Relaxed point defects in As7In8Te2Rb (P-4m2)

Each is one defect in a periodic cell, named by the atoms that it adds and removes. Nearby atoms may have rearranged, and its site needn't be the most stable one. Unless it was free, the lattice is the bulk crystal's, which may come from another functional.

One Te vacancy (As35In40Rb5Te9, charge +2), relaxed in r2SCAN:
89
Lattice="-8.6919 -4.3459 0 -4.3459 8.6919 0 0 4.3459 -29.162" pbc="T T T"
In -10.867 4.345 -27.684
In -6.519 4.343 -27.684
In -2.175 4.349 -27.68
In -10.865 8.686 -27.679
In -6.523 8.691 -27.683
As -6.514 2.17 -26.151
As -6.523 6.517 -26.154
As -6.53 10.867 -26.152
As -10.871 6.512 -26.146
As -2.175 6.523 -26.147
In -8.688 2.179 -24.672
In -4.349 2.175 -24.652
In -8.694 6.517 -24.666
In -4.352 6.523 -24.667
In -4.359 10.862 -24.67
As -8.697 0.001 -23.133
As -8.661 4.345 -23.126
As -4.338 4.355 -23.12
As -8.707 8.684 -23.12
As -4.386 8.694 -23.127
In -6.541 0.002 -21.65
In -10.87 4.346 -21.71
In -2.158 4.345 -21.647
In -6.491 4.38 -21.621
In -6.554 8.656 -21.619
As -6.447 2.172 -20.093
As -2.256 2.172 -20.093
As -10.803 6.509 -20.115
As -2.248 6.53 -20.115
As -6.525 6.517 -20.02
In -8.698 2.616 -18.906
In -4.352 10.417 -18.905
In -4.351 2.17 -18.459
In -8.692 6.535 -18.497
In -4.36 6.496 -18.496
Te -8.652 4.288 -16.739
Te -4.087 4.355 -16.724
Te -8.954 8.679 -16.723
Te -4.39 8.743 -16.739
Rb -2.216 2.105 -14.351
Rb -10.867 2.226 -14.357
Rb -6.475 2.24 -14.351
Rb -10.863 6.461 -14.353
Rb -6.519 6.514 -14.448
Te -8.692 -0.002 -12.415
Te -4.349 -0.02 -12.341
Te -8.683 4.348 -12.347
Te -4.341 4.362 -12.344
Te -4.355 8.687 -12.347
In -6.533 -0.002 -10.585
In -10.865 4.345 -10.567
In -2.158 4.346 -10.584
In -6.511 4.354 -10.56
In -6.525 8.685 -10.557
As -10.856 2.168 -9.084
As -6.519 2.168 -9.088
As -2.17 2.177 -9.086
As -10.872 6.522 -9.083
As -6.517 6.519 -9.065
In -8.694 -2.176 -7.562
In -8.687 2.172 -7.565
In -4.345 2.171 -7.571
In -8.699 6.518 -7.564
In -4.336 6.515 -7.562
As -8.69 -0.001 -6.062
As -4.345 0 -6.064
As -8.694 4.345 -6.063
As -4.345 4.342 -6.063
As -4.341 8.689 -6.06
In -6.517 0.002 -4.552
In -2.171 -0.003 -4.553
In -6.52 4.347 -4.553
In -2.172 4.343 -4.552
In -10.861 4.345 -4.547
As -6.518 -2.172 -3.038
As -10.866 2.169 -3.038
As -6.519 2.174 -3.039
As -2.172 2.17 -3.038
As -6.519 6.518 -3.038
In -8.692 -2.176 -1.537
In -8.692 2.169 -1.538
In -4.346 2.173 -1.537
In -8.692 6.518 -1.534
In -4.346 6.519 -1.536
As -8.693 -0.002 -0.014
As -4.346 0.001 -0.014
As -8.695 4.342 -0.014
As -4.349 4.346 -0.014
As -4.347 8.691 -0.009

One Te vacancy (As35In40Rb5Te9, charge -2), relaxed in r2SCAN:
89
Lattice="-8.6919 -4.3459 0 -4.3459 8.6919 0 0 4.3459 -29.162" pbc="T T T"
As -4.345 8.689 -29.159
In -10.863 4.346 -27.612
In -6.518 4.34 -27.62
In -2.172 4.346 -27.616
In -10.864 8.689 -27.618
In -6.518 8.694 -27.617
As -6.527 2.171 -26.114
As -10.869 6.522 -26.111
As -6.52 6.515 -26.123
As -2.168 6.517 -26.113
As -6.512 10.865 -26.112
In -8.694 2.164 -24.551
In -4.348 2.174 -24.578
In -8.689 6.517 -24.571
In -4.349 6.52 -24.574
In -4.343 10.874 -24.55
As -4.366 4.345 -23.08
As -8.711 4.351 -23.066
As -8.675 8.695 -23.08
As -4.33 8.685 -23.067
As -8.694 0 -23.045
In -6.479 -0.012 -21.516
In -10.868 4.346 -21.485
In -6.541 4.317 -21.519
In -2.216 4.36 -21.515
In -6.499 8.727 -21.521
As -6.615 2.154 -20.001
As -2.085 2.193 -19.998
As -10.985 6.524 -19.988
As -6.522 6.521 -20.032
As -2.059 6.516 -19.988
In -4.352 2.176 -18.654
In -8.758 6.454 -18.581
In -4.287 6.588 -18.578
In -8.658 1.625 -18.201
In -0.039 2.72 -18.204
Te -8.635 4.281 -16.81
Te -4.147 4.346 -16.811
Te -8.907 8.7 -16.815
Te -4.402 8.766 -16.802
Rb -6.523 6.52 -14.86
Rb -2.201 2.092 -14.697
Rb -10.891 2.256 -14.739
Rb -6.498 2.251 -14.702
Rb -10.844 6.432 -14.738
Te -8.696 -0.002 -12.472
Te -4.343 -0.008 -12.43
Te -8.694 4.357 -12.401
Te -4.355 4.36 -12.431
Te -4.357 8.677 -12.405
In -6.521 -0.001 -10.677
In -2.177 4.341 -10.68
In -10.873 4.343 -10.644
In -6.518 4.349 -10.65
In -6.527 8.678 -10.649
As -10.863 2.158 -9.135
As -6.521 2.166 -9.139
As -2.175 2.172 -9.142
As -10.873 6.526 -9.132
As -6.52 6.514 -9.117
In -8.698 -2.175 -7.611
In -8.693 2.167 -7.612
In -4.346 2.172 -7.617
In -8.7 6.52 -7.608
In -4.34 6.51 -7.607
As -8.692 -0.004 -6.087
As -4.344 0.003 -6.089
As -8.695 4.344 -6.092
As -4.346 4.338 -6.085
As -4.344 8.686 -6.091
In -6.517 -0.001 -4.561
In -2.17 -0.002 -4.559
In -10.864 4.342 -4.559
In -6.522 4.344 -4.562
In -2.171 4.341 -4.556
As -6.516 -2.175 -3.047
As -10.865 2.169 -3.042
As -6.52 2.172 -3.048
As -2.174 2.168 -3.039
As -6.519 6.516 -3.045
In -8.688 -2.173 -1.507
In -8.689 2.172 -1.509
In -4.35 2.171 -1.506
In -8.69 6.517 -1.509
In -4.346 6.516 -1.506
As -8.692 0.002 0
As -4.345 -0.005 -0.001
As 0 -0.001 0.001
As -8.691 4.345 0

One Te vacancy (As35In40Rb5Te9, charge +1, atomic moments summing to 0.5 μB), relaxed in r2SCAN:
89
Lattice="-8.6919 -4.3459 0 -4.3459 8.6919 0 0 4.3459 -29.162" pbc="T T T"
In -10.863 4.341 -27.672
In -6.516 4.338 -27.672
In -2.177 4.347 -27.666
In -10.866 8.677 -27.668
In -6.522 8.688 -27.671
As -6.515 2.161 -26.155
As -6.523 6.513 -26.158
As -6.526 10.864 -26.153
As -10.874 6.507 -26.145
As -2.17 6.521 -26.145
In -8.682 2.174 -24.65
In -8.693 6.499 -24.652
In -4.352 6.527 -24.659
In -4.35 2.167 -24.644
In -4.361 10.866 -24.648
As -8.688 -0.003 -23.114
As -8.67 4.333 -23.117
As -4.34 4.355 -23.144
As -8.705 8.674 -23.13
As -4.385 8.695 -23.127
In -10.883 4.271 -21.667
In -6.521 -0.008 -21.609
In -6.481 4.333 -21.603
In -2.174 4.349 -21.634
In -6.555 8.65 -21.605
As -6.442 2.154 -20.071
As -2.244 2.167 -20.088
As -10.777 6.469 -20.11
As -2.26 6.487 -20.073
As -6.549 6.499 -20.026
In -8.699 3.104 -19.117
In -4.333 10.45 -18.905
In -4.351 2.152 -18.481
In -8.687 6.469 -18.458
In -4.385 6.474 -18.521
Te -4.393 8.736 -16.755
Te -4.115 4.334 -16.719
Te -8.933 8.678 -16.723
Te -8.655 4.323 -16.592
Rb -6.513 6.519 -14.503
Rb -2.222 2.087 -14.408
Rb -10.875 2.215 -14.441
Rb -6.474 2.231 -14.428
Rb -10.86 6.459 -14.412
Te -8.696 -0.005 -12.409
Te -4.347 -0.025 -12.336
Te -8.686 4.345 -12.33
Te -4.341 4.355 -12.346
Te -4.349 8.676 -12.34
In -6.533 0 -10.589
In -10.862 4.346 -10.566
In -2.164 4.346 -10.59
In -6.511 4.352 -10.565
In -6.521 8.684 -10.563
As -10.857 2.167 -9.08
As -6.522 2.168 -9.085
As -2.17 2.177 -9.085
As -10.872 6.525 -9.081
As -6.519 6.518 -9.065
In -8.694 -2.175 -7.562
In -8.689 2.172 -7.562
In -4.346 2.173 -7.572
In -8.698 6.521 -7.563
In -4.338 6.517 -7.564
As -8.692 -0.001 -6.059
As -4.344 0.002 -6.062
As -8.694 4.346 -6.061
As -4.345 4.343 -6.063
As -4.343 8.69 -6.06
In -6.518 0.002 -4.547
In -2.172 -0.002 -4.547
In -10.863 4.346 -4.544
In -6.519 4.347 -4.549
In -2.173 4.343 -4.546
As -6.518 -2.172 -3.038
As -10.866 2.17 -3.038
As -6.519 2.174 -3.039
As -2.172 2.17 -3.036
As -6.52 6.517 -3.038
In -8.691 -2.178 -1.527
In -8.691 2.169 -1.53
In -4.347 2.172 -1.528
In -8.693 6.515 -1.526
In -4.347 6.516 -1.527
As -8.69 -0.003 -0.015
As -4.345 -0.002 -0.016
As -8.694 4.34 -0.014
As -4.347 4.344 -0.013
As -4.349 8.687 -0.009

One Te vacancy (As35In40Rb5Te9, charge -1, atomic moments summing to 0.6 μB), relaxed in r2SCAN:
89
Lattice="-8.6919 -4.3459 0 -4.3459 8.6919 0 0 4.3459 -29.162" pbc="T T T"
As -8.696 4.345 -29.157
As -4.344 4.344 -29.157
As -8.694 8.693 -29.158
As -4.345 8.689 -29.157
In -10.866 4.345 -27.614
In -6.52 4.341 -27.625
In -2.171 4.349 -27.62
In -10.867 8.69 -27.62
In -6.52 8.697 -27.624
As -6.528 2.17 -26.113
As -10.87 6.52 -26.107
As -6.522 6.518 -26.128
As -2.17 6.518 -26.105
As -6.513 10.868 -26.113
In -8.693 2.166 -24.554
In -4.349 2.175 -24.591
In -8.687 6.515 -24.582
In -4.356 6.524 -24.584
In -4.346 10.876 -24.557
As -4.383 4.347 -23.09
As -8.704 4.354 -23.063
As -8.658 8.693 -23.091
As -4.336 8.685 -23.066
As -8.693 0 -23.041
In -6.461 -0.013 -21.547
In -10.868 4.346 -21.505
In -6.539 4.324 -21.518
In -2.231 4.356 -21.547
In -6.499 8.713 -21.521
As -6.58 2.142 -20.022
As -2.116 2.2 -20.022
As -10.944 6.529 -20.012
As -6.522 6.519 -20.016
As -2.101 6.507 -20.013
In -4.348 2.171 -18.623
In -8.748 6.408 -18.56
In -4.297 6.623 -18.558
In -8.679 1.602 -18.344
In -0.02 2.743 -18.342
Te -8.641 4.169 -16.832
Te -4.132 4.367 -16.808
Te -8.91 8.666 -16.81
Te -4.404 8.865 -16.831
Rb -6.521 6.518 -14.839
Rb -10.826 6.422 -14.679
Rb -2.214 6.61 -14.677
Rb -2.222 2.1 -14.637
Rb -6.475 2.238 -14.643
Te -8.695 -0.003 -12.473
Te -4.348 -0.025 -12.408
Te -8.689 4.349 -12.395
Te -4.353 4.372 -12.41
Te -4.355 8.683 -12.394
In -6.531 -0.001 -10.665
In -2.168 4.348 -10.669
In -10.868 4.346 -10.636
In -6.519 4.352 -10.635
In -6.526 8.68 -10.636
As -10.861 2.164 -9.128
As -6.523 2.166 -9.132
As -2.174 2.178 -9.137
As -10.873 6.526 -9.127
As -6.52 6.517 -9.109
In -8.699 -2.173 -7.608
In -8.692 2.168 -7.604
In -4.346 2.172 -7.614
In -8.7 6.519 -7.603
In -4.34 6.514 -7.602
As -8.693 -0.002 -6.084
As -4.344 0.002 -6.088
As -8.695 4.344 -6.087
As -4.345 4.341 -6.085
As -4.345 8.692 -6.088
In -6.517 0.001 -4.56
In -2.171 -0.001 -4.558
In -10.865 4.345 -4.556
In -6.52 4.345 -4.559
In -2.173 4.342 -4.555
As -6.517 -2.172 -3.043
As -10.866 2.17 -3.041
As -6.522 2.172 -3.042
As -2.173 2.17 -3.039
As -6.519 6.517 -3.042
In -8.69 -2.173 -1.509
In -8.693 2.172 -1.507
In -4.349 2.171 -1.508
In -8.691 6.519 -1.51
In -4.346 6.516 -1.507
As -0.001 -0.001 0.002

One As vacancy (As34In40Rb5Te10, charge -3), relaxed in r2SCAN:
89
Lattice="-8.6919 -4.3459 0 -4.3459 8.6919 0 0 4.3459 -29.162" pbc="T T T"
As -4.164 4.33 -29.089
As -8.872 8.709 -29.089
In -1.598 4.095 -27.883
In -11.431 8.941 -27.877
In -10.864 4.347 -27.708
In -6.481 4.34 -27.709
In -6.555 8.699 -27.709
As -2.133 6.4 -26.316
As -10.898 6.637 -26.311
As -6.516 6.519 -26.184
As -6.502 2.214 -26.115
As -6.527 10.828 -26.116
In -4.287 6.484 -24.757
In -8.743 6.558 -24.755
In -8.726 2.228 -24.715
In -4.306 10.814 -24.711
In -4.342 2.178 -24.639
As -8.689 0.003 -23.18
As -8.714 4.392 -23.154
As -4.319 8.648 -23.154
As -4.333 4.365 -23.12
As -8.695 8.68 -23.122
In -6.531 4.363 -21.66
In -6.501 8.678 -21.657
In -6.541 0.003 -21.649
In -10.863 4.348 -21.627
In -2.142 4.351 -21.646
As -6.522 2.183 -20.104
As -2.164 2.168 -20.104
As -10.877 6.524 -20.082
As -6.519 6.52 -20.085
As -2.158 6.52 -20.079
In -8.681 2.18 -18.574
In -4.343 2.174 -18.605
In -8.698 6.526 -18.586
In -4.341 6.514 -18.585
In -4.354 10.862 -18.575
Te -8.687 0.002 -16.778
Te -4.339 4.339 -16.791
Te -8.691 4.357 -16.777
Te -8.693 8.702 -16.79
Te -4.347 8.687 -16.779
Rb -6.52 2.176 -14.578
Rb -2.171 2.17 -14.577
Rb -10.864 6.525 -14.581
Rb -6.519 6.52 -14.583
Rb -2.173 6.52 -14.578
Te -8.687 0.006 -12.381
Te -4.339 -0.002 -12.369
Te -4.353 4.34 -12.379
Te -8.705 4.356 -12.366
Te -4.346 8.694 -12.372
In -6.517 -0.003 -10.577
In -2.174 4.348 -10.585
In -10.874 4.353 -10.562
In -6.526 4.353 -10.576
In -6.513 8.69 -10.565
As -10.886 2.169 -9.076
As -6.52 2.174 -9.083
As -2.156 2.18 -9.076
As -10.876 6.526 -9.057
As -6.511 6.517 -9.058
In -8.696 -2.173 -7.483
In -8.704 2.15 -7.547
In -4.338 2.195 -7.547
In -8.693 6.52 -7.521
In -4.346 6.518 -7.482
As -4.359 0.026 -6.061
As -8.686 4.32 -6.063
As -8.732 0.018 -5.999
As -4.314 4.328 -6
As -4.349 8.692 -5.99
In -6.529 0.025 -4.493
In -2.226 0.04 -4.462
In -10.817 4.309 -4.464
In -6.518 4.323 -4.495
In -2.179 4.347 -4.334
As -6.49 -2.163 -3.058
As -6.553 6.51 -3.06
As -6.522 2.174 -2.959
As -2.05 2.132 -2.86
As -10.99 2.217 -2.861
In -8.694 6.52 -1.501
In -8.736 2.153 -1.426
In -4.305 2.191 -1.427
In -8.44 -2.737 -1.282
In -4.602 7.079 -1.283
As -8.663 -0.176 -0.079
As -4.374 4.521 -0.079

One As vacancy (As34In40Rb5Te10, charge +1), relaxed in r2SCAN:
89
Lattice="-8.6919 -4.3459 0 -4.3459 8.6919 0 0 4.3459 -29.162" pbc="T T T"
As -8.694 4.349 -29.145
As -0.007 4.346 -29.145
As -4.348 4.352 -29.134
As -8.685 8.7 -29.14
As -4.347 8.695 -29.139
In -10.864 4.347 -27.636
In -2.175 4.347 -27.626
In -6.526 4.369 -27.632
In -10.867 8.698 -27.649
In -6.514 8.716 -27.624
As -6.521 2.182 -26.117
As -10.878 6.53 -26.11
As -6.53 6.543 -26.09
As -2.166 6.525 -26.096
As -6.508 10.881 -26.07
In -8.675 2.176 -24.602
In -4.364 2.167 -24.607
In -8.72 6.551 -24.602
In -4.345 6.554 -24.606
In -4.324 10.874 -24.561
As -4.297 4.349 -23.087
As -8.729 4.359 -23.074
As -8.712 0.035 -23.029
As -8.694 8.719 -23.03
As -4.339 8.7 -23.045
In -6.504 4.734 -21.784
In -10.88 8.545 -21.57
In -10.879 4.332 -21.511
In -2.18 4.364 -21.478
In -6.503 8.752 -21.53
As -2.399 2.176 -20.001
As -10.948 6.494 -19.95
As -1.941 6.532 -19.999
As -6.448 6.576 -19.968
In -8.138 2.095 -18.807
In -4.887 2.08 -18.808
In -8.7 6.48 -18.505
In -4.171 6.477 -18.519
In -4.525 10.85 -18.496
Te -4.372 4.193 -16.95
Te -8.697 0.067 -16.884
Te -8.63 4.202 -16.938
Te -8.722 8.732 -16.89
Te -4.344 8.656 -16.769
Rb -2.178 2.159 -14.569
Rb -6.532 6.441 -14.631
Rb -10.848 6.535 -14.621
Rb -2.167 6.499 -14.569
Rb -6.516 2.149 -14.513
Te -8.693 -0.019 -12.397
Te -4.335 -0.027 -12.398
Te -8.7 4.34 -12.403
Te -4.344 4.337 -12.399
Te -4.347 8.677 -12.402
In -6.512 -0.01 -10.627
In -10.872 4.344 -10.626
In -6.524 4.345 -10.629
In -2.172 4.34 -10.621
In -6.511 8.683 -10.623
As -10.863 2.17 -9.11
As -6.517 2.167 -9.117
As -2.173 2.166 -9.108
As -10.865 6.513 -9.106
As -6.516 6.512 -9.107
In -8.692 -2.177 -7.592
In -8.688 2.168 -7.597
In -4.347 2.169 -7.594
In -8.69 6.512 -7.592
In -4.343 6.512 -7.591
As -8.692 -0.002 -6.072
As -4.344 -0.004 -6.072
As -8.691 4.34 -6.071
As -4.345 4.341 -6.068
As -4.345 8.687 -6.071
In -6.518 -0.002 -4.557
In -2.172 -0.002 -4.554
In -10.864 4.343 -4.556
In -6.52 4.344 -4.553
In -2.171 4.344 -4.553
As -6.518 -2.174 -3.027
As -10.864 2.173 -3.024
As -6.518 2.17 -3.025
As -2.174 2.172 -3.024
As -6.522 6.518 -3.026
In -8.692 -2.174 -1.516
In -8.69 2.178 -1.513
In -4.347 2.175 -1.511
In -8.695 6.525 -1.512
In -4.348 6.518 -1.515

One As vacancy (As34In40Rb5Te10, charge -1), relaxed in r2SCAN:
89
Lattice="-8.6919 -4.3459 0 -4.3459 8.6919 0 0 4.3459 -29.162" pbc="T T T"
As -8.686 4.341 -29.125
As -4.351 4.362 -29.097
As -13.029 8.669 -29.096
As -8.696 8.69 -29.126
As -4.345 8.688 -29.1
In -10.849 4.348 -27.574
In -2.171 4.346 -27.56
In -6.532 4.363 -27.556
In -10.847 8.67 -27.554
In -6.534 8.689 -27.576
As -6.518 2.171 -26.081
As -2.157 6.53 -26.056
As -6.533 10.853 -26.058
As -10.79 6.493 -26.022
As -6.594 6.541 -26.024
In -4.375 6.527 -24.58
In -4.319 10.856 -24.579
In -4.365 2.109 -24.512
In -8.671 2.234 -24.512
In -8.691 6.516 -24.317
As -8.661 0.011 -23.109
As -4.379 4.333 -23.109
As -4.347 8.691 -23.075
As -8.502 4.281 -22.823
As -8.879 8.755 -22.824
In -2.174 4.347 -21.677
In -10.851 4.3 -21.562
In -6.533 8.737 -21.558
In -6.837 0.213 -21.167
In -6.195 4.133 -21.159
As -2.186 2.225 -20.094
As -10.913 6.49 -20.071
As -6.474 6.547 -20.067
As -2.163 6.467 -20.094
In -8.394 1.806 -19.047
In -4.643 2.543 -19.039
In -8.696 6.516 -18.63
In -4.313 6.556 -18.541
In -4.381 10.832 -18.544
Te -8.581 4.105 -17.181
Te -8.805 8.928 -17.181
Te -8.703 0.008 -16.839
Te -4.33 4.344 -16.835
Te -4.348 8.695 -16.726
Rb -6.606 6.476 -14.824
Rb -10.781 6.558 -14.822
Rb -10.825 2.173 -14.743
Rb -6.521 2.169 -14.707
Rb -2.206 2.166 -14.74
Te -8.693 -0.021 -12.423
Te -4.343 0 -12.426
Te -8.7 4.349 -12.428
Te -4.351 4.358 -12.425
Te -4.348 8.688 -12.435
In -6.523 -0.007 -10.656
In -10.88 4.347 -10.659
In -6.521 4.348 -10.658
In -2.176 4.345 -10.655
In -6.509 8.688 -10.658
As -10.864 2.173 -9.125
As -6.519 2.171 -9.13
As -2.177 2.17 -9.125
As -10.865 6.515 -9.122
As -6.519 6.517 -9.122
In -8.695 -2.174 -7.599
In -8.691 2.171 -7.601
In -4.349 2.171 -7.598
In -8.691 6.515 -7.595
In -4.344 6.516 -7.598
As -8.692 -0.001 -6.071
As -4.346 -0.003 -6.069
As -8.691 4.342 -6.068
As -4.346 4.344 -6.068
As -4.346 8.691 -6.069
In -6.519 -0.001 -4.535
In -2.173 -0.002 -4.533
In -10.864 4.342 -4.534
In -6.519 4.348 -4.531
In -2.171 4.341 -4.534
As -6.519 -2.175 -3.01
As -10.87 2.167 -3.011
As -6.512 2.173 -3.01
As -2.165 2.168 -3.005
As -6.525 6.52 -3.004
In -8.684 -2.191 -1.461
In -8.69 2.168 -1.481
In -4.339 2.175 -1.469
In -8.7 6.531 -1.461
In -4.35 6.509 -1.468

One As vacancy (As34In40Rb5Te10, charge -2, atomic moments summing to 0.6 μB), relaxed in r2SCAN:
89
Lattice="-8.6919 -4.3459 0 -4.3459 8.6919 0 0 4.3459 -29.162" pbc="T T T"
As -4.277 4.318 -29.136
As -8.759 8.722 -29.134
In -1.795 4.054 -28.01
In -11.239 8.98 -28.006
In -10.863 4.345 -27.673
In -6.51 4.363 -27.666
In -6.527 8.674 -27.664
As -2.112 6.358 -26.364
As -10.919 6.677 -26.362
As -6.516 2.197 -26.147
As -6.517 6.518 -26.146
As -6.516 10.842 -26.145
In -4.259 6.464 -24.765
In -8.774 6.571 -24.762
In -8.732 2.189 -24.725
In -4.344 2.176 -24.669
In -4.3 10.85 -24.724
As -8.689 0 -23.174
As -8.73 4.381 -23.202
As -4.303 8.655 -23.204
As -4.334 4.352 -23.143
As -8.696 8.688 -23.145
In -6.532 0.01 -21.651
In -6.544 4.364 -21.689
In -6.488 8.674 -21.69
In -10.864 4.347 -21.649
In -2.151 4.339 -21.648
As -6.525 2.193 -20.127
As -2.16 2.153 -20.127
As -10.871 6.523 -20.109
As -6.518 6.519 -20.122
As -2.164 6.518 -20.108
In -8.685 2.182 -18.595
In -4.343 2.174 -18.623
In -8.693 6.525 -18.606
In -4.344 6.512 -18.606
In -4.347 10.858 -18.593
Te -8.689 0.001 -16.809
Te -4.337 4.338 -16.818
Te -8.686 4.359 -16.804
Te -8.7 8.7 -16.818
Te -4.348 8.681 -16.806
Rb -10.864 2.175 -14.579
Rb -6.52 2.178 -14.578
Rb -2.172 2.168 -14.58
Rb -10.863 6.522 -14.583
Rb -6.519 6.518 -14.586
Te -8.688 0.009 -12.358
Te -4.354 4.339 -12.356
Te -4.338 -0.006 -12.344
Te -8.703 4.359 -12.341
Te -4.346 8.692 -12.348
In -6.517 0.003 -10.561
In -6.525 4.35 -10.558
In -2.174 4.345 -10.57
In -10.874 4.358 -10.543
In -6.512 8.684 -10.547
As -10.877 2.17 -9.055
As -2.165 2.178 -9.054
As -6.521 2.175 -9.047
As -10.876 6.536 -9.031
As -6.512 6.509 -9.03
In -8.704 -2.157 -7.476
In -8.705 2.162 -7.518
In -4.339 2.188 -7.519
In -8.695 6.523 -7.5
In -4.336 6.508 -7.478
As -8.75 0.025 -5.964
As -4.343 0.021 -6.017
As -8.7 4.33 -6.017
As -4.293 4.327 -5.966
As -4.346 8.694 -5.999
In -6.537 0.019 -4.496
In -2.184 0.054 -4.451
In -6.506 4.335 -4.499
In -10.856 4.304 -4.449
In -2.177 4.351 -4.275
As -6.521 -2.17 -3.039
As -6.522 2.177 -2.978
As -6.521 6.524 -3.044
As -2.01 2.115 -2.799
As -11.032 2.24 -2.798
In -8.692 6.519 -1.551
In -8.725 2.184 -1.461
In -4.317 2.165 -1.462
In -8.403 -2.542 -1.158
In -4.643 6.886 -1.159
As -8.674 -0.069 -0.032
As -4.363 4.416 -0.03

One In vacancy (As35In39Rb5Te10, charge -3), loosely relaxed in r2SCAN:
89
Lattice="-8.6919 -4.3459 0 -4.3459 8.6919 0 0 4.3459 -29.162" pbc="T T T"
In -10.758 4.348 -27.833
In -6.643 4.342 -27.819
In -10.741 8.685 -27.817
In -6.629 8.683 -27.829
In -2.174 4.342 -27.736
As -6.52 2.169 -26.239
As -10.864 6.512 -26.224
As -6.522 6.517 -26.224
As -2.169 6.538 -26.217
As -6.527 10.84 -26.214
In -8.685 2.154 -24.736
In -4.357 2.189 -24.734
In -8.693 6.515 -24.736
In -4.354 6.527 -24.74
In -4.341 10.852 -24.738
As -8.696 -0.012 -23.167
As -8.691 4.336 -23.172
As -4.346 4.355 -23.166
As -8.698 8.697 -23.172
As -4.348 8.689 -23.162
In -6.52 -0.001 -21.665
In -10.862 4.339 -21.666
In -6.522 4.347 -21.666
In -2.174 4.346 -21.662
In -6.528 8.696 -21.666
As -6.519 2.173 -20.11
As -2.176 2.173 -20.107
As -10.865 6.516 -20.112
As -6.523 6.521 -20.111
As -2.175 6.517 -20.105
In -8.692 2.177 -18.591
In -4.348 2.173 -18.589
In -8.696 6.517 -18.592
In -4.352 6.518 -18.591
In -4.345 10.861 -18.593
Te -8.69 -0.001 -16.799
Te -8.694 4.349 -16.789
Te -4.346 4.347 -16.791
Te -8.691 8.689 -16.793
Te -4.345 8.691 -16.792
Rb -10.86 2.173 -14.527
Rb -6.522 2.174 -14.523
Rb -2.171 2.175 -14.527
Rb -10.863 6.519 -14.525
Rb -6.521 6.518 -14.527
Te -8.688 0.002 -12.339
Te -4.345 0.001 -12.341
Te -8.695 4.349 -12.339
Te -4.347 4.342 -12.331
Te -4.344 8.69 -12.338
In -6.517 0.005 -10.525
In -10.865 4.344 -10.521
In -6.524 4.349 -10.525
In -2.168 4.346 -10.524
In -6.518 8.692 -10.529
As -10.87 2.17 -9.022
As -6.514 2.178 -9.026
As -2.16 2.171 -9.027
As -10.866 6.521 -9.028
As -6.532 6.523 -9.026
In -8.682 -2.163 -7.453
In -8.69 2.172 -7.463
In -4.332 2.179 -7.473
In -8.704 6.51 -7.453
In -4.361 6.511 -7.469
As -8.686 0.006 -5.971
As -4.369 0.009 -5.985
As -8.697 4.34 -5.972
As -4.346 4.344 -5.975
As -4.325 8.684 -5.984
In -2.174 0.003 -4.466
In -6.517 0.115 -4.365
In -10.866 4.234 -4.364
In -6.516 4.231 -4.392
In -2.176 4.464 -4.393
As -6.52 -2.172 -3.008
As -2.17 2.191 -3
As -6.525 6.502 -3.001
As -10.574 2.167 -2.766
As -6.813 2.18 -2.766
In -4.444 2.18 -1.604
In -4.253 6.516 -1.605
In -8.683 -2.073 -1.435
In -8.703 6.417 -1.433
As -8.695 0.301 -0.275
As -8.689 4.043 -0.276
As -4.365 -0.005 -0.035
As -4.349 4.346 -0.029
As -13.021 4.35 -0.033

One In vacancy (As35In39Rb5Te10, charge -2, atomic moments summing to 0.6 μB), relaxed in r2SCAN:
89
Lattice="-8.6919 -4.3459 0 -4.3459 8.6919 0 0 4.3459 -29.162" pbc="T T T"
In -10.735 4.339 -27.796
In -6.649 4.337 -27.789
In -10.733 8.682 -27.797
In -6.636 8.697 -27.793
In -2.164 4.341 -27.699
As -6.511 2.163 -26.228
As -10.85 6.515 -26.221
As -6.522 6.516 -26.221
As -2.162 6.535 -26.196
As -6.52 10.844 -26.191
In -8.675 2.151 -24.712
In -4.357 2.188 -24.706
In -8.687 6.517 -24.714
In -4.357 6.527 -24.721
In -4.328 10.852 -24.719
As -8.691 -0.015 -23.159
As -8.687 4.337 -23.167
As -4.347 4.358 -23.16
As -8.696 8.695 -23.163
As -4.344 8.689 -23.158
In -6.519 -0.001 -21.652
In -10.859 4.342 -21.656
In -6.522 4.348 -21.654
In -2.174 4.346 -21.653
In -6.524 8.696 -21.657
As -6.52 2.174 -20.111
As -2.174 2.173 -20.111
As -10.864 6.516 -20.113
As -6.522 6.522 -20.113
As -2.172 6.518 -20.109
In -8.691 2.173 -18.591
In -4.347 2.172 -18.594
In -8.693 6.521 -18.593
In -4.349 6.518 -18.595
In -4.345 10.863 -18.594
Te -8.688 -0.001 -16.802
Te -8.697 4.348 -16.802
Te -4.348 4.345 -16.803
Te -8.694 8.694 -16.801
Te -4.35 8.69 -16.803
Rb -6.518 2.177 -14.545
Rb -2.174 2.175 -14.546
Rb -10.864 6.519 -14.543
Rb -6.519 6.518 -14.545
Rb -2.176 6.516 -14.547
Te -8.695 -0.001 -12.334
Te -4.345 0.005 -12.341
Te -8.696 4.347 -12.333
Te -4.35 4.347 -12.339
Te -4.353 8.69 -12.336
In -6.519 0.007 -10.54
In -10.871 4.339 -10.536
In -6.522 4.35 -10.536
In -2.177 4.346 -10.538
In -6.524 8.693 -10.537
As -10.872 2.168 -9.025
As -6.523 2.177 -9.031
As -2.167 2.173 -9.03
As -10.87 6.521 -9.042
As -6.535 6.524 -9.026
In -8.683 -2.17 -7.481
In -8.694 2.174 -7.478
In -4.341 2.176 -7.491
In -8.713 6.519 -7.477
In -4.364 6.513 -7.484
As -8.707 -0.001 -5.986
As -4.371 0.01 -5.983
As -4.355 4.339 -5.989
As -8.71 4.35 -5.986
As -4.341 8.688 -5.994
In -2.178 0.003 -4.466
In -6.549 0.063 -4.398
In -10.873 4.244 -4.394
In -6.534 4.279 -4.427
In -2.189 4.45 -4.413
As -6.527 -2.186 -2.999
As -2.176 2.193 -2.997
As -6.522 6.512 -2.991
As -10.599 2.164 -2.823
As -6.732 2.187 -2.845
In -4.254 6.504 -1.575
In -4.417 2.186 -1.535
In -8.69 -2.077 -1.403
In -8.703 6.424 -1.414
As -8.688 0.294 -0.266
As -8.667 4.054 -0.27
As -4.36 -0.005 -0.016
As -13.012 4.336 -0.031
As -4.337 4.354 -0.003
